Relaxed structures: Fm-3m SrCl2(110) on R-3m BaSiF6(10-10)

3 cells of SrCl2(110) on 2 of BaSiF6(10-10), with [001] along [0001]; the film is strained by −0.3% and −3.4% in the plane and +2.5% along its normal. The learned potential PET-MAD placed the film on the substrate, for up to three pairs of terminations. DFT then relaxed up to 6 Å on each side of the interface, with the rest of the substrate held and the rest of the film rigid, and the same atoms of each slab alone.

The strained slab of Fm-3m SrCl2(110) alone (48 Cl and 24 Sr atoms), relaxed in r2SCAN+rVV10:
72
Lattice="6.9385 0 0 0 14.2622 0 0 0 32" pbc="T T F"
Cl 1.076 0.685 7.079
Cl 4.516 0.684 7.085
Cl 1.076 5.439 7.079
Cl 4.516 5.438 7.085
Cl 1.076 10.193 7.079
Cl 4.516 10.192 7.085
Sr 2.796 3.062 7.417
Sr 2.796 7.816 7.417
Sr 2.796 12.57 7.417
Sr 6.266 0.683 9.568
Sr 6.266 5.437 9.568
Sr 6.266 10.191 9.568
Cl 1.073 3.059 9.732
Cl 4.519 3.059 9.732
Cl 1.073 7.813 9.732
Cl 4.519 7.813 9.732
Cl 1.073 12.568 9.732
Cl 4.519 12.567 9.732
Cl 1.026 0.682 12.215
Cl 4.561 0.683 12.214
Sr 2.794 3.06 12.215
Cl 1.026 5.436 12.215
Cl 4.561 5.437 12.214
Sr 2.794 7.814 12.215
Cl 1.026 10.19 12.215
Cl 4.561 10.191 12.214
Sr 2.794 12.568 12.215
Sr 6.263 0.682 14.737
Cl 1.092 3.06 14.737
Cl 4.495 3.059 14.738
Sr 6.263 5.437 14.737
Cl 1.092 7.814 14.737
Cl 4.495 7.813 14.738
Sr 6.263 10.191 14.737
Cl 1.092 12.568 14.737
Cl 4.495 12.567 14.738
Cl 1.026 0.682 17.26
Cl 4.561 0.683 17.26
Sr 2.794 3.06 17.26
Cl 1.026 5.436 17.26
Cl 4.561 5.437 17.26
Sr 2.794 7.814 17.26
Cl 1.026 10.19 17.26
Cl 4.561 10.191 17.26
Sr 2.794 12.568 17.26
Sr 6.263 0.682 19.782
Cl 1.092 3.06 19.782
Cl 4.495 3.059 19.783
Sr 6.263 5.437 19.782
Cl 1.092 7.814 19.782
Cl 4.495 7.813 19.783
Sr 6.263 10.191 19.782
Cl 1.092 12.568 19.782
Cl 4.495 12.567 19.783
Cl 1.044 0.681 22.265
Cl 4.54 0.682 22.266
Cl 1.044 5.436 22.265
Cl 4.54 5.436 22.266
Cl 1.044 10.19 22.265
Cl 4.54 10.19 22.266
Sr 2.793 3.06 22.429
Sr 2.793 7.814 22.429
Sr 2.793 12.568 22.429
Sr 6.26 0.685 24.58
Sr 6.26 5.439 24.58
Sr 6.26 10.193 24.58
Cl 1.042 3.061 24.913
Cl 4.541 3.062 24.921
Cl 1.042 7.815 24.913
Cl 4.541 7.816 24.921
Cl 1.042 12.569 24.913
Cl 4.541 12.57 24.921
